Relaxed structures from a DFT study of CHNH2 adsorbed on Mo/Si-terminated tetragonal MoSi2(110)

They can include metastable forms and reference structures, such as a clean host or a free molecule. Learned potentials proposed many of the starting structures, and made any amorphous part.

A slab (CH3Mo28NSi56), relaxed in rev-vdW-DF2 with the first 42 atoms held:
89
Lattice="12.0174 0 0 -6.0044 10.4182 0 0 0 25" pbc="T T F"
Si 10.746 0.245 6
Mo 8.155 0.744 6
Si 5.564 1.243 6
Si 3.021 1.733 6
Mo 0.43 2.232 6
Si 9.857 2.732 6
Si 7.314 3.222 6
Mo 4.723 3.721 6
Si 2.132 4.22 6
Si -0.411 4.71 6
Mo -3.002 5.209 6
Si 6.424 5.708 6
Si 3.881 6.198 6
Mo 1.29 6.697 6
Si -1.301 7.197 6
Si -3.844 7.686 6
Mo 5.583 8.186 6
Si 2.992 8.685 6
Si 0.449 9.175 6
Mo -2.142 9.674 6
Si -4.733 10.173 6
Mo 0 0 8.274
Si 9.426 0.499 8.274
Si 6.884 0.989 8.274
Mo 4.293 1.488 8.274
Si 1.702 1.988 8.274
Si -0.841 2.477 8.274
Mo 8.585 2.977 8.274
Si 5.994 3.476 8.274
Si 3.451 3.966 8.274
Mo 0.86 4.465 8.274
Si -1.731 4.964 8.274
Si 7.744 5.454 8.274
Mo 5.153 5.953 8.274
Si 2.562 6.452 8.274
Si 0.019 6.942 8.274
Mo -2.572 7.441 8.274
Si 6.854 7.941 8.274
Si 4.312 8.431 8.274
Mo 1.721 8.93 8.274
Si -0.871 9.429 8.274
Si -3.413 9.919 8.274
Mo 8.155 0.74 10.525
Mo 0.426 2.235 10.513
Mo 4.726 3.721 10.513
Mo 9.017 5.204 10.509
Mo 1.294 6.693 10.501
Mo 5.584 8.186 10.523
Si 0.454 9.172 10.547
Si 10.742 0.242 10.568
Si 5.578 1.252 10.564
Si 3.034 1.724 10.592
Si 9.854 2.729 10.569
Si 7.309 3.223 10.575
Si 2.137 4.218 10.558
Si -0.413 4.711 10.566
Si 6.429 5.711 10.565
Si 3.884 6.202 10.559
Si -1.301 7.191 10.556
Si -3.843 7.694 10.58
Si 2.993 8.681 10.568
Mo -2.137 9.691 10.551
Si -4.729 10.177 10.587
Mo 12.003 0.001 12.724
Mo 8.581 2.98 12.718
Mo 0.873 4.467 12.713
Mo 5.149 5.942 12.711
Mo -2.561 7.419 12.707
Mo 1.707 8.907 12.713
Mo 4.28 1.494 12.811
Si 1.633 1.98 12.764
Si -0.837 2.472 12.824
Si 5.947 3.487 12.831
Si 3.475 3.986 12.795
Si -1.755 4.956 12.81
Si 7.774 5.438 12.821
Si 2.543 6.456 12.797
Si 0.041 6.912 12.8
Si 4.327 8.424 12.829
Si -0.847 9.364 12.766
Si 9.382 0.496 12.86
Si 6.914 0.979 12.854
Si 6.815 7.928 12.857
Si -3.516 9.806 13.12
C 3.629 0.08 14.461
N 3.611 1.433 14.947
H 2.687 1.848 15.132
H -1.784 9.819 15.088
H 4.258 1.626 15.716

A slab (CH3Mo28NSi56), relaxed in rev-vdW-DF2 with the first 42 atoms held:
89
Lattice="12.0174 0 0 -6.0044 10.4182 0 0 0 25" pbc="T T F"
Si 10.746 0.245 6
Mo 8.155 0.744 6
Si 5.564 1.243 6
Si 3.021 1.733 6
Mo 0.43 2.232 6
Si 9.857 2.732 6
Si 7.314 3.222 6
Mo 4.723 3.721 6
Si 2.132 4.22 6
Si -0.411 4.71 6
Mo -3.002 5.209 6
Si 6.424 5.708 6
Si 3.881 6.198 6
Mo 1.29 6.697 6
Si -1.301 7.197 6
Si -3.844 7.686 6
Mo 5.583 8.186 6
Si 2.992 8.685 6
Si 0.449 9.175 6
Mo -2.142 9.674 6
Si -4.733 10.173 6
Mo 0 0 8.274
Si 9.426 0.499 8.274
Si 6.884 0.989 8.274
Mo 4.293 1.488 8.274
Si 1.702 1.988 8.274
Si -0.841 2.477 8.274
Mo 8.585 2.977 8.274
Si 5.994 3.476 8.274
Si 3.451 3.966 8.274
Mo 0.86 4.465 8.274
Si -1.731 4.964 8.274
Si 7.744 5.454 8.274
Mo 5.153 5.953 8.274
Si 2.562 6.452 8.274
Si 0.019 6.942 8.274
Mo -2.572 7.441 8.274
Si 6.854 7.941 8.274
Si 4.312 8.431 8.274
Mo 1.721 8.93 8.274
Si -0.871 9.429 8.274
Si -3.413 9.919 8.274
Mo 8.159 0.746 10.521
Mo 4.723 3.719 10.518
Mo -3.001 5.21 10.517
Mo 1.291 6.712 10.505
Mo 5.581 8.166 10.498
Mo -2.146 9.675 10.518
Si 10.741 0.231 10.564
Si 5.563 1.243 10.574
Si 3.025 1.737 10.563
Mo 0.433 2.251 10.613
Si 9.853 2.738 10.564
Si 7.314 3.221 10.576
Si 2.14 4.242 10.576
Si -0.411 4.735 10.575
Si 6.427 5.701 10.563
Si 3.881 6.197 10.557
Si -1.301 7.202 10.561
Si -3.845 7.681 10.562
Si 2.997 8.688 10.556
Si 0.447 9.185 10.561
Si -4.732 10.156 10.563
Mo 4.286 1.482 12.724
Mo 8.589 2.975 12.728
Mo 5.151 5.935 12.71
Mo -2.571 7.439 12.718
Mo 1.722 8.941 12.705
Mo 5.995 10.311 12.688
Si 9.414 0.486 12.835
Si 6.904 0.995 12.824
Si 5.965 3.465 12.832
Si 3.471 3.955 12.823
Mo 0.88 4.576 12.755
Si -1.755 4.958 12.82
Si 7.775 5.446 12.823
Si 2.558 6.479 12.794
Si 0.034 6.976 12.793
Si 6.835 7.902 12.793
Si 4.318 8.397 12.798
Si -0.897 9.431 12.821
Si -3.403 9.903 12.832
Si 1.721 1.922 12.889
Si -0.886 2.421 12.888
C 0.454 2.368 14.331
N 0.715 3.738 14.856
H 0.311 1.633 15.149
H 1.568 3.776 15.425
H -0.067 4.088 15.421

A slab (CH3Mo28NSi56), relaxed in rev-vdW-DF2 with the first 42 atoms held:
89
Lattice="12.0174 0 0 -6.0044 10.4182 0 0 0 25" pbc="T T F"
Si 10.746 0.245 6
Mo 8.155 0.744 6
Si 5.564 1.243 6
Si 3.021 1.733 6
Mo 0.43 2.232 6
Si 9.857 2.732 6
Si 7.314 3.222 6
Mo 4.723 3.721 6
Si 2.132 4.22 6
Si -0.411 4.71 6
Mo -3.002 5.209 6
Si 6.424 5.708 6
Si 3.881 6.198 6
Mo 1.29 6.697 6
Si -1.301 7.197 6
Si -3.844 7.686 6
Mo 5.583 8.186 6
Si 2.992 8.685 6
Si 0.449 9.175 6
Mo -2.142 9.674 6
Si -4.733 10.173 6
Mo 0 0 8.274
Si 9.426 0.499 8.274
Si 6.884 0.989 8.274
Mo 4.293 1.488 8.274
Si 1.702 1.988 8.274
Si -0.841 2.477 8.274
Mo 8.585 2.977 8.274
Si 5.994 3.476 8.274
Si 3.451 3.966 8.274
Mo 0.86 4.465 8.274
Si -1.731 4.964 8.274
Si 7.744 5.454 8.274
Mo 5.153 5.953 8.274
Si 2.562 6.452 8.274
Si 0.019 6.942 8.274
Mo -2.572 7.441 8.274
Si 6.854 7.941 8.274
Si 4.312 8.431 8.274
Mo 1.721 8.93 8.274
Si -0.871 9.429 8.274
Si -3.413 9.919 8.274
Mo 8.141 0.74 10.498
Mo 4.73 3.72 10.507
Mo -2.997 5.21 10.52
Mo 1.294 6.704 10.508
Mo 5.586 8.197 10.54
Mo -2.14 9.674 10.512
Si 10.739 0.249 10.575
Si 5.566 1.244 10.562
Si 3.023 1.732 10.551
Mo 0.42 2.22 10.565
Si 9.862 2.723 10.583
Si 7.315 3.222 10.556
Si 2.134 4.231 10.561
Si -0.409 4.707 10.583
Si 6.429 5.704 10.568
Si 3.883 6.197 10.568
Si -1.296 7.193 10.562
Si -3.84 7.683 10.569
Si 2.994 8.683 10.566
Si 0.444 9.172 10.557
Si -4.738 10.173 10.582
Mo 4.283 1.49 12.707
Mo 8.581 2.961 12.698
Mo 0.885 4.49 12.724
Mo 5.157 5.938 12.716
Mo -2.562 7.442 12.717
Mo 1.717 8.939 12.702
Si 9.36 0.497 12.765
Si 6.881 0.978 12.82
Si 1.766 2.092 12.775
Si 5.986 3.459 12.809
Si 3.495 3.976 12.809
Si 7.768 5.445 12.818
Si 2.546 6.478 12.821
Si 0.048 6.955 12.814
Si 6.857 7.924 12.832
Si 4.313 8.402 12.847
Si -0.89 9.435 12.817
Si -3.382 9.887 12.795
Mo 6.008 10.34 12.834
Si -1.752 4.983 12.851
Si -0.821 2.631 13.093
C 11.194 1.268 14.404
N 0.313 0.6 14.962
H 10.268 1.118 14.976
H 1.15 1.171 15.14
H -5.895 10.382 15.737

A slab (CH3Mo28NSi56), relaxed in rev-vdW-DF2 with the first 42 atoms held:
89
Lattice="12.0174 0 0 -6.0044 10.4182 0 0 0 25" pbc="T T F"
Si 10.746 0.245 6
Mo 8.155 0.744 6
Si 5.564 1.243 6
Si 3.021 1.733 6
Mo 0.43 2.232 6
Si 9.857 2.732 6
Si 7.314 3.222 6
Mo 4.723 3.721 6
Si 2.132 4.22 6
Si -0.411 4.71 6
Mo -3.002 5.209 6
Si 6.424 5.708 6
Si 3.881 6.198 6
Mo 1.29 6.697 6
Si -1.301 7.197 6
Si -3.844 7.686 6
Mo 5.583 8.186 6
Si 2.992 8.685 6
Si 0.449 9.175 6
Mo -2.142 9.674 6
Si -4.733 10.173 6
Mo 0 0 8.274
Si 9.426 0.499 8.274
Si 6.884 0.989 8.274
Mo 4.293 1.488 8.274
Si 1.702 1.988 8.274
Si -0.841 2.477 8.274
Mo 8.585 2.977 8.274
Si 5.994 3.476 8.274
Si 3.451 3.966 8.274
Mo 0.86 4.465 8.274
Si -1.731 4.964 8.274
Si 7.744 5.454 8.274
Mo 5.153 5.953 8.274
Si 2.562 6.452 8.274
Si 0.019 6.942 8.274
Mo -2.572 7.441 8.274
Si 6.854 7.941 8.274
Si 4.312 8.431 8.274
Mo 1.721 8.93 8.274
Si -0.871 9.429 8.274
Si -3.413 9.919 8.274
Mo 8.151 0.745 10.516
Mo 0.427 2.217 10.534
Mo 4.722 3.721 10.515
Mo -3.002 5.209 10.512
Mo 1.291 6.698 10.515
Mo 5.586 8.202 10.536
Mo -2.138 9.672 10.516
Si 10.737 0.249 10.561
Si 5.563 1.244 10.569
Si 3.022 1.735 10.572
Si 9.854 2.732 10.572
Si 7.312 3.222 10.569
Si 2.132 4.22 10.568
Si -0.411 4.71 10.566
Si 6.424 5.707 10.565
Si 3.881 6.199 10.568
Si -1.299 7.195 10.57
Si -3.84 7.686 10.569
Si 2.99 8.683 10.573
Si 0.448 9.173 10.571
Si -4.721 10.169 10.564
Mo 4.292 1.492 12.721
Mo 8.583 2.978 12.724
Mo 0.859 4.46 12.717
Mo 5.154 5.955 12.717
Mo -2.572 7.439 12.723
Mo 1.719 8.927 12.722
Si 9.383 0.492 12.811
Si 6.901 0.987 12.831
Si 1.676 1.995 12.846
Si -0.82 2.507 12.826
Si 5.968 3.481 12.823
Si 3.474 3.964 12.827
Si -1.756 4.969 12.825
Si 7.765 5.447 12.821
Si 2.538 6.452 12.827
Si 0.045 6.933 12.826
Si 6.843 7.908 12.819
Si 4.331 8.415 12.846
Si -0.895 9.431 12.835
Si -3.374 9.927 12.823
Mo 6.009 10.414 12.804
C 5.96 10.364 14.918
H 10.67 1.438 15.469
H -5.456 9.618 15.463
N 11.285 0.688 15.791
H 11.343 0.549 16.799

A slab (CH3Mo28NSi56), relaxed in rev-vdW-DF2 with the first 42 atoms held:
89
Lattice="12.0174 0 0 -6.0044 10.4182 0 0 0 25" pbc="T T F"
Si 10.746 0.245 6
Mo 8.155 0.744 6
Si 5.564 1.243 6
Si 3.021 1.733 6
Mo 0.43 2.232 6
Si 9.857 2.732 6
Si 7.314 3.222 6
Mo 4.723 3.721 6
Si 2.132 4.22 6
Si -0.411 4.71 6
Mo -3.002 5.209 6
Si 6.424 5.708 6
Si 3.881 6.198 6
Mo 1.29 6.697 6
Si -1.301 7.197 6
Si -3.844 7.686 6
Mo 5.583 8.186 6
Si 2.992 8.685 6
Si 0.449 9.175 6
Mo -2.142 9.674 6
Si -4.733 10.173 6
Mo 0 0 8.274
Si 9.426 0.499 8.274
Si 6.884 0.989 8.274
Mo 4.293 1.488 8.274
Si 1.702 1.988 8.274
Si -0.841 2.477 8.274
Mo 8.585 2.977 8.274
Si 5.994 3.476 8.274
Si 3.451 3.966 8.274
Mo 0.86 4.465 8.274
Si -1.731 4.964 8.274
Si 7.744 5.454 8.274
Mo 5.153 5.953 8.274
Si 2.562 6.452 8.274
Si 0.019 6.942 8.274
Mo -2.572 7.441 8.274
Si 6.854 7.941 8.274
Si 4.312 8.431 8.274
Mo 1.721 8.93 8.274
Si -0.871 9.429 8.274
Si -3.413 9.919 8.274
Mo 8.159 0.743 10.517
Mo 0.432 2.252 10.498
Mo 4.722 3.706 10.505
Mo 9.014 5.208 10.517
Mo 1.29 6.699 10.518
Mo -2.146 9.672 10.52
Si 10.745 0.262 10.562
Si 5.566 1.233 10.56
Si 3.016 1.73 10.556
Si 9.858 2.736 10.562
Si 7.314 3.216 10.561
Si 2.132 4.221 10.557
Si -0.414 4.717 10.563
Si 6.425 5.683 10.574
Si 3.872 6.176 10.575
Si -1.301 7.197 10.576
Si -3.84 7.68 10.565
Mo 5.58 8.167 10.614
Si 2.988 8.681 10.564
Si 0.45 9.175 10.574
Si -4.727 10.187 10.563
Mo 0.018 0.107 12.687
Mo 4.291 1.477 12.705
Mo 8.584 2.978 12.718
Mo 0.862 4.483 12.71
Mo -2.575 7.442 12.728
Mo 1.727 8.936 12.724
Si 9.416 0.514 12.831
Si 6.91 0.988 12.82
Si 1.695 2.022 12.798
Si -0.822 2.516 12.793
Si 5.979 3.442 12.792
Si 3.455 3.939 12.793
Si -1.761 4.971 12.822
Si 7.769 5.459 12.819
Mo 5.133 5.842 12.752
Si 2.542 6.463 12.822
Si 0.048 6.954 12.831
Si -0.891 9.423 12.824
Si -3.401 9.931 12.835
Si 6.899 7.998 12.89
Si 4.293 8.495 12.892
C 5.557 8.034 14.334
N 5.297 6.663 14.857
H 5.699 8.767 15.153
H 6.08 6.312 15.42
H 4.446 6.623 15.43
